Relaxed structures from a DFT study of the etch step (*O)2(*SiH)SiH + HCl(g) → (*O)(*SiH)SiHCl + *OH (HCl breaking the Si-O back bond; O inserted in two of its back bonds) on Si(100)-(2×1), with one H on each dimer atom

They can include metastable forms, forms that only their symmetry keeps from distorting, and reference structures, such as a clean host or a free molecule. Many lattices were held, and may come from another functional. Learned potentials proposed many of the starting structures, and made any amorphous part.

A slab (1 Cl, 25 H, 2 O and 56 Si atoms), relaxed in r2SCAN+rVV10 with the first 32 atoms held:
84
Lattice="10.8715 0 0 0 10.8715 0 0 0 25" pbc="T T F"
H 0.806 0.806 6.005
H 6.239 0.804 6
H 1.912 1.912 6.005
H 7.35 1.914 6
H 3.524 3.524 6.005
H 8.957 3.522 6
H 4.63 4.63 6.005
H 10.068 4.632 6
H 0.804 6.239 6
H 6.242 6.242 6.005
H 7.348 7.348 6.005
H 1.914 7.35 6
H 3.522 8.957 6
H 8.959 8.959 6.005
H 4.632 10.068 6
H 10.066 10.066 6.005
Si 0 0 6.928
Si 5.436 0 6.928
Si 2.718 2.718 6.928
Si 8.154 2.718 6.928
Si 0 5.436 6.928
Si 5.436 5.436 6.928
Si 2.718 8.154 6.928
Si 8.154 8.154 6.928
Si 4.077 1.359 8.287
Si 9.513 1.359 8.287
Si 1.359 4.077 8.287
Si 6.795 4.077 8.287
Si 4.077 6.795 8.287
Si 9.513 6.795 8.287
Si 1.359 9.513 8.287
Si 6.795 9.513 8.287
Si 2.729 0.009 9.641
Si 8.124 0.026 9.637
Si 5.44 2.703 9.644
Si 8.187 5.409 9.646
Si 2.696 5.452 9.644
Si 0.039 8.102 9.635
Si 5.416 8.176 9.637
Si 10.855 2.742 9.651
Si 4.058 4.075 10.941
Si 6.797 6.788 10.911
Si 9.519 9.491 10.868
Si 1.37 1.394 10.96
Si 4.082 9.547 11.041
Si 6.776 1.369 11.068
Si 9.53 4.076 11.098
Si 1.37 6.769 11.099
Si 5.435 5.427 12.23
Si 8.171 8.148 12.202
Si 10.866 10.837 12.183
Si 2.719 2.761 12.333
Si 2.735 8.194 12.418
Si 5.42 0.015 12.477
Si 8.131 2.723 12.46
Si 0.024 5.411 12.545
Si 9.472 1.159 13.619
Si 4.269 6.889 13.641
Si 6.716 4.155 13.731
Si 9.436 6.868 13.709
Si 6.898 9.456 13.664
Si 1.276 9.565 13.68
Si 3.992 1.422 13.776
Si 1.239 3.808 13.87
O 3.416 6.073 14.779
Si 2.168 0.447 14.941
Si 0.308 1.967 14.895
Si 7.654 5.957 14.936
Si 6.027 7.721 14.902
Si 10.368 8.647 14.922
Si 8.639 10.314 14.918
Si 5.078 3.091 15.044
O 1.929 4.179 15.359
Si 3.443 4.72 15.678
H 2.515 0.032 16.328
H 10.771 2.398 16.265
H 5.683 2.534 16.29
H 8.028 5.589 16.332
H 5.561 8.091 16.272
H 10.756 8.275 16.313
H 8.26 10.749 16.293
H 3.546 5.077 17.108
H 1.613 3.103 17.389
Cl 2.273 2.575 18.359

A slab (1 Cl, 25 H, 2 O and 56 Si atoms), relaxed in r2SCAN+rVV10 with the first 32 atoms held:
84
Lattice="10.8715 0 0 0 10.8715 0 0 0 25" pbc="T T F"
H 0.806 0.806 6.005
H 6.239 0.804 6
H 1.912 1.912 6.005
H 7.35 1.914 6
H 3.524 3.524 6.005
H 8.957 3.522 6
H 4.63 4.63 6.005
H 10.068 4.632 6
H 0.804 6.239 6
H 6.242 6.242 6.005
H 7.348 7.348 6.005
H 1.914 7.35 6
H 3.522 8.957 6
H 8.959 8.959 6.005
H 4.632 10.068 6
H 10.066 10.066 6.005
Si 0 0 6.928
Si 5.436 0 6.928
Si 2.718 2.718 6.928
Si 8.154 2.718 6.928
Si 0 5.436 6.928
Si 5.436 5.436 6.928
Si 2.718 8.154 6.928
Si 8.154 8.154 6.928
Si 4.077 1.359 8.287
Si 9.513 1.359 8.287
Si 1.359 4.077 8.287
Si 6.795 4.077 8.287
Si 4.077 6.795 8.287
Si 9.513 6.795 8.287
Si 1.359 9.513 8.287
Si 6.795 9.513 8.287
Si 8.122 0.026 9.639
Si 5.437 2.699 9.647
Si 8.2 5.402 9.626
Si 2.692 5.454 9.645
Si 0.028 8.112 9.637
Si 5.413 8.18 9.635
Si 2.729 0.008 9.654
Si 10.863 2.737 9.652
Si 4.069 4.09 10.939
Si 6.834 6.801 10.87
Si 9.516 9.502 10.883
Si 1.378 1.406 10.984
Si 6.768 1.357 11.075
Si 9.521 4.063 11.083
Si 1.362 6.779 11.092
Si 4.072 9.532 11.057
Si 5.501 5.438 12.17
Si 8.156 8.157 12.208
Si 10.87 10.842 12.199
Si 2.743 2.786 12.361
Si 2.727 8.172 12.442
Si 5.407 0.003 12.489
Si 8.129 2.716 12.455
Si 10.851 5.438 12.515
Si 9.454 1.15 13.633
Si 4.218 6.748 13.596
Si 6.709 4.142 13.71
Si 9.403 6.87 13.721
Si 6.827 9.393 13.693
Si 1.27 9.561 13.699
Si 4.001 1.43 13.801
Si 1.21 3.866 13.817
O 3.358 5.59 14.362
Si 0.32 1.979 14.879
Si 7.628 5.931 14.941
Si 5.925 7.631 14.94
Si 10.35 8.644 14.929
Si 8.594 10.287 14.924
Si 2.172 0.452 14.954
Si 5.119 3.067 15.081
O 1.772 4.404 15.447
Si 3.523 4.677 15.799
H 5.824 2.442 16.235
H 1.396 3.863 16.173
H 10.826 2.439 16.259
H 8.023 5.552 16.329
H 5.546 8.051 16.319
H 10.732 8.271 16.321
H 8.237 10.729 16.302
H 2.488 0.065 16.357
H 3.901 5.776 16.714
Cl 3.038 3.337 17.599

A slab (1 Cl, 25 H, 2 O and 56 Si atoms), relaxed in r2SCAN+rVV10 with the first 32 atoms held:
84
Lattice="10.8715 0 0 0 10.8715 0 0 0 25" pbc="T T F"
H 0.806 0.806 6.005
H 6.239 0.804 6
H 1.912 1.912 6.005
H 7.35 1.914 6
H 3.524 3.524 6.005
H 8.957 3.522 6
H 4.63 4.63 6.005
H 10.068 4.632 6
H 0.804 6.239 6
H 6.242 6.242 6.005
H 7.348 7.348 6.005
H 1.914 7.35 6
H 3.522 8.957 6
H 8.959 8.959 6.005
H 4.632 10.068 6
H 10.066 10.066 6.005
Si 0 0 6.928
Si 5.436 0 6.928
Si 2.718 2.718 6.928
Si 8.154 2.718 6.928
Si 0 5.436 6.928
Si 5.436 5.436 6.928
Si 2.718 8.154 6.928
Si 8.154 8.154 6.928
Si 4.077 1.359 8.287
Si 9.513 1.359 8.287
Si 1.359 4.077 8.287
Si 6.795 4.077 8.287
Si 4.077 6.795 8.287
Si 9.513 6.795 8.287
Si 1.359 9.513 8.287
Si 6.795 9.513 8.287
Si 2.729 0.006 9.641
Si 8.124 0.026 9.638
Si 5.442 2.704 9.642
Si 8.185 5.408 9.645
Si 2.695 5.453 9.644
Si 0.036 8.108 9.634
Si 5.418 8.172 9.638
Si 10.855 2.741 9.651
Si 4.073 4.089 10.937
Si 6.799 6.785 10.915
Si 9.516 9.493 10.873
Si 1.37 1.392 10.96
Si 4.081 9.541 11.039
Si 6.775 1.369 11.069
Si 9.526 4.073 11.095
Si 1.37 6.777 11.094
Si 5.435 5.439 12.248
Si 8.172 8.143 12.205
Si 10.859 10.844 12.192
Si 2.754 2.749 12.315
Si 2.73 8.197 12.423
Si 5.424 0.002 12.468
Si 8.118 2.733 12.465
Si 0.015 5.425 12.53
Si 9.45 1.161 13.629
Si 4.228 6.874 13.666
Si 9.422 6.855 13.721
Si 6.875 9.428 13.665
Si 1.259 9.556 13.683
Si 4.001 1.403 13.772
Si 1.264 3.814 13.792
Si 6.694 4.143 13.752
O 3.307 5.97 14.682
Si 2.168 0.441 14.923
Si 0.325 1.974 14.85
Si 5.999 7.703 14.935
Si 10.354 8.639 14.926
Si 8.617 10.3 14.919
Si 7.637 5.952 14.952
Si 5.073 3.034 15.074
O 1.992 4.202 15.323
Si 3.801 4.891 15.847
H 1.511 3.854 16.09
H 0 2.47 16.23
H 2.498 0.073 16.33
H 5.761 2.432 16.257
H 5.027 5.637 16.322
H 8.025 5.595 16.347
H 5.612 8.15 16.303
H 10.748 8.279 16.319
H 8.242 10.731 16.296
Cl 2.989 4.778 17.791

A slab (1 Cl, 25 H, 2 O and 56 Si atoms), relaxed in r2SCAN+rVV10 with the first 32 atoms held:
84
Lattice="10.8715 0 0 0 10.8715 0 0 0 25" pbc="T T F"
H 0.806 0.806 6.005
H 6.239 0.804 6
H 1.912 1.912 6.005
H 7.35 1.914 6
H 3.524 3.524 6.005
H 8.957 3.522 6
H 4.63 4.63 6.005
H 10.068 4.632 6
H 0.804 6.239 6
H 6.242 6.242 6.005
H 7.348 7.348 6.005
H 1.914 7.35 6
H 3.522 8.957 6
H 8.959 8.959 6.005
H 4.632 10.068 6
H 10.066 10.066 6.005
Si 0 0 6.928
Si 5.436 0 6.928
Si 2.718 2.718 6.928
Si 8.154 2.718 6.928
Si 0 5.436 6.928
Si 5.436 5.436 6.928
Si 2.718 8.154 6.928
Si 8.154 8.154 6.928
Si 4.077 1.359 8.287
Si 9.513 1.359 8.287
Si 1.359 4.077 8.287
Si 6.795 4.077 8.287
Si 4.077 6.795 8.287
Si 9.513 6.795 8.287
Si 1.359 9.513 8.287
Si 6.795 9.513 8.287
Si 8.128 0.027 9.638
Si 5.448 2.709 9.64
Si 10.853 2.737 9.642
Si 8.159 5.419 9.645
Si 2.698 5.459 9.643
Si 0.046 8.112 9.633
Si 5.412 8.172 9.646
Si 2.739 10.852 9.647
Si 1.366 1.368 10.933
Si 4.07 4.086 10.931
Si 6.771 6.787 10.945
Si 9.532 9.501 10.869
Si 6.781 1.375 11.064
Si 9.502 4.075 11.061
Si 1.379 6.784 11.097
Si 4.075 9.508 11.081
Si 8.184 8.156 12.189
Si 0.004 10.843 12.205
Si 2.726 2.739 12.262
Si 5.403 5.424 12.293
Si 5.426 0.018 12.462
Si 8.139 2.727 12.464
Si 10.86 5.422 12.462
Si 2.733 8.152 12.511
Si 9.527 1.217 13.648
Si 6.963 9.524 13.63
Si 3.993 1.43 13.739
Si 1.251 3.855 13.715
Si 6.732 4.158 13.75
Si 9.456 6.879 13.691
Si 1.282 9.582 13.724
Si 4.33 6.91 13.782
Si 2.182 0.497 14.944
Si 0.375 2.072 14.891
Si 7.689 5.975 14.928
Si 6.144 7.808 14.892
Si 10.366 8.655 14.937
Si 8.679 10.363 14.92
Si 5.084 3.068 15.029
O 2 4.505 15.032
O 3.821 6.208 15.218
Si 3.461 4.684 15.707
H 2.549 0.151 16.344
H 0.008 2.544 16.258
H 5.662 2.478 16.273
H 8.072 5.618 16.325
H 5.699 8.179 16.265
H 10.716 8.267 16.33
H 8.258 10.764 16.293
H 3.25 7.378 16.526
H 3.319 4.722 17.178
Cl 2.782 8.135 17.472

A slab (1 Cl, 25 H, 2 O and 56 Si atoms), relaxed in r2SCAN+rVV10 with the first 32 atoms held:
84
Lattice="10.8715 0 0 0 10.8715 0 0 0 25" pbc="T T F"
H 0.806 0.806 6.005
H 6.239 0.804 6
H 1.912 1.912 6.005
H 7.35 1.914 6
H 3.524 3.524 6.005
H 8.957 3.522 6
H 4.63 4.63 6.005
H 10.068 4.632 6
H 0.804 6.239 6
H 6.242 6.242 6.005
H 7.348 7.348 6.005
H 1.914 7.35 6
H 3.522 8.957 6
H 8.959 8.959 6.005
H 4.632 10.068 6
H 10.066 10.066 6.005
Si 0 0 6.928
Si 5.436 0 6.928
Si 2.718 2.718 6.928
Si 8.154 2.718 6.928
Si 0 5.436 6.928
Si 5.436 5.436 6.928
Si 2.718 8.154 6.928
Si 8.154 8.154 6.928
Si 4.077 1.359 8.287
Si 9.513 1.359 8.287
Si 1.359 4.077 8.287
Si 6.795 4.077 8.287
Si 4.077 6.795 8.287
Si 9.513 6.795 8.287
Si 1.359 9.513 8.287
Si 6.795 9.513 8.287
Si 8.127 0.025 9.638
Si 5.445 2.706 9.639
Si 10.853 2.742 9.646
Si 8.172 5.415 9.647
Si 2.695 5.456 9.643
Si 0.042 8.108 9.633
Si 5.416 8.173 9.642
Si 2.734 10.865 9.645
Si 1.368 1.383 10.944
Si 4.067 4.084 10.931
Si 6.786 6.789 10.934
Si 9.525 9.494 10.869
Si 6.78 1.375 11.064
Si 9.515 4.078 11.081
Si 1.37 6.776 11.097
Si 4.078 9.522 11.062
Si 8.186 8.148 12.205
Si 10.869 10.844 12.189
Si 2.731 2.75 12.292
Si 5.413 5.429 12.262
Si 5.427 0.015 12.461
Si 8.134 2.73 12.463
Si 0.001 5.42 12.509
Si 2.731 8.166 12.465
Si 9.501 1.194 13.632
Si 6.938 9.5 13.645
Si 3.996 1.42 13.749
Si 6.722 4.164 13.739
Si 4.299 6.905 13.718
Si 9.445 6.871 13.726
Si 1.274 9.572 13.69
Si 1.244 3.824 13.778
Si 2.179 0.465 14.929
Si 0.348 2.012 14.893
Si 7.656 5.973 14.945
Si 6.083 7.782 14.89
Si 10.371 8.662 14.937
Si 8.663 10.348 14.919
Si 5.085 3.07 15.028
O 3.656 6.16 15.041
O 1.946 4.342 15.21
Si 3.47 4.694 15.706
H 2.536 0.081 16.325
H 5.674 2.494 16.274
H 10.849 2.46 16.265
H 7.999 5.606 16.345
H 5.613 8.151 16.256
H 10.76 8.316 16.33
H 8.26 10.768 16.292
H 0.778 4.916 16.507
H 3.427 4.828 17.178
Cl 0.018 5.386 17.452

A slab (1 Cl, 25 H, 2 O and 56 Si atoms), relaxed in r2SCAN+rVV10 with the first 32 atoms held:
84
Lattice="10.8715 0 0 0 10.8715 0 0 0 25" pbc="T T F"
H 0.806 0.806 6.005
H 6.239 0.804 6
H 1.912 1.912 6.005
H 7.35 1.914 6
H 3.524 3.524 6.005
H 8.957 3.522 6
H 4.63 4.63 6.005
H 10.068 4.632 6
H 0.804 6.239 6
H 6.242 6.242 6.005
H 7.348 7.348 6.005
H 1.914 7.35 6
H 3.522 8.957 6
H 8.959 8.959 6.005
H 4.632 10.068 6
H 10.066 10.066 6.005
Si 0 0 6.928
Si 5.436 0 6.928
Si 2.718 2.718 6.928
Si 8.154 2.718 6.928
Si 0 5.436 6.928
Si 5.436 5.436 6.928
Si 2.718 8.154 6.928
Si 8.154 8.154 6.928
Si 4.077 1.359 8.287
Si 9.513 1.359 8.287
Si 1.359 4.077 8.287
Si 6.795 4.077 8.287
Si 4.077 6.795 8.287
Si 9.513 6.795 8.287
Si 1.359 9.513 8.287
Si 6.795 9.513 8.287
Si 8.132 0.024 9.636
Si 0.008 2.72 9.632
Si 5.449 2.698 9.648
Si 8.142 5.428 9.608
Si 2.702 5.457 9.643
Si 0.041 8.122 9.638
Si 5.405 8.174 9.646
Si 2.737 10.864 9.688
Si 4.078 4.089 10.938
Si 6.791 6.802 10.924
Si 9.54 9.524 10.888
Si 1.408 1.434 11.01
Si 9.464 4.045 10.955
Si 6.778 1.347 11.072
Si 1.366 6.775 11.086
Si 4.058 9.463 11.115
Si 8.157 8.19 12.194
Si 0.044 10.855 12.219
Si 5.467 5.403 12.253
Si 10.744 5.415 12.322
Si 8.204 2.69 12.415
Si 2.724 2.885 12.4
Si 5.403 -0.001 12.471
Si 2.734 8.065 12.572
Si 9.448 6.889 13.637
Si 9.596 1.239 13.678
Si 6.835 4.125 13.681
Si 6.905 9.49 13.683
Si 1.308 9.575 13.734
Si 4.011 1.45 13.756
Si 1.115 4.077 13.775
Si 4.307 6.699 13.822
O 1.27 5.345 14.836
Si 7.727 5.954 14.907
Si 6.084 7.716 14.933
Si 10.373 8.639 14.908
Si 8.685 10.356 14.919
Si 2.205 0.51 14.961
Si 0.449 2.153 14.95
Si 5.436 2.81 15.033
O 3.831 5.635 15.026
H 1.753 5.204 15.659
H 6.247 2.028 16.014
Si 4.431 4.593 16.13
H 0.01 2.492 16.336
H 8.148 5.578 16.288
H 5.688 8.068 16.33
H 10.718 8.225 16.299
H 8.301 10.744 16.307
H 2.566 0.136 16.36
H 5.357 5.296 17.051
Cl 2.828 4.029 17.331

A slab (1 Cl, 25 H, 2 O and 56 Si atoms), relaxed in r2SCAN+rVV10 with the first 32 atoms held:
84
Lattice="10.8715 0 0 0 10.8715 0 0 0 25" pbc="T T F"
H 0.806 0.806 6.006
H 6.239 0.804 6
H 1.912 1.912 6.006
H 7.35 1.914 6
H 3.524 3.524 6.006
H 8.957 3.522 6
H 4.63 4.63 6.006
H 10.068 4.632 6
H 0.804 6.239 6
H 6.242 6.242 6.006
H 7.348 7.348 6.006
H 1.914 7.35 6
H 3.522 8.957 6
H 8.959 8.959 6.006
H 4.632 10.068 6
H 10.066 10.066 6.006
Si 0 0 6.928
Si 5.436 0 6.928
Si 2.718 2.718 6.928
Si 8.154 2.718 6.928
Si 0 5.436 6.928
Si 5.436 5.436 6.928
Si 2.718 8.154 6.928
Si 8.154 8.154 6.928
Si 4.077 1.359 8.287
Si 9.513 1.359 8.287
Si 1.359 4.077 8.287
Si 6.795 4.077 8.287
Si 4.077 6.795 8.287
Si 9.513 6.795 8.287
Si 1.359 9.513 8.287
Si 6.795 9.513 8.287
Si 8.135 0.022 9.638
Si 0.007 2.721 9.631
Si 5.454 2.696 9.648
Si 8.136 5.432 9.607
Si 2.703 5.458 9.643
Si 0.045 8.119 9.641
Si 5.405 8.175 9.648
Si 2.738 10.861 9.687
Si 9.456 4.046 10.946
Si 4.081 4.088 10.936
Si 6.789 6.803 10.931
Si 9.543 9.523 10.89
Si 1.406 1.428 11.004
Si 6.782 1.346 11.075
Si 1.368 6.77 11.094
Si 4.062 9.463 11.12
Si 8.161 8.189 12.2
Si 0.048 10.854 12.223
Si 5.468 5.396 12.264
Si 10.736 5.406 12.317
Si 8.21 2.688 12.415
Si 2.725 2.877 12.385
Si 5.406 0.001 12.476
Si 2.74 8.062 12.582
Si 9.456 6.887 13.64
Si 9.612 1.249 13.684
Si 1.133 4.08 13.75
Si 6.846 4.127 13.683
Si 6.918 9.498 13.689
Si 1.317 9.58 13.743
Si 4.013 1.455 13.758
Si 4.331 6.71 13.838
O 1.346 5.379 14.754
Si 7.74 5.954 14.914
Si 6.108 7.724 14.944
Si 10.381 8.641 14.911
Si 8.698 10.365 14.922
Si 2.21 0.519 14.971
Si 0.464 2.175 14.955
Si 5.442 2.818 15.032
O 3.853 5.678 15.096
H 2.181 5.493 15.232
H 6.25 2.03 16.01
Si 4.46 4.586 16.176
H 0.018 2.517 16.337
H 8.159 5.574 16.294
H 5.696 8.068 16.336
H 10.722 8.228 16.303
H 8.311 10.748 16.31
H 2.576 0.143 16.367
H 5.41 5.277 17.079
Cl 2.872 4.002 17.355
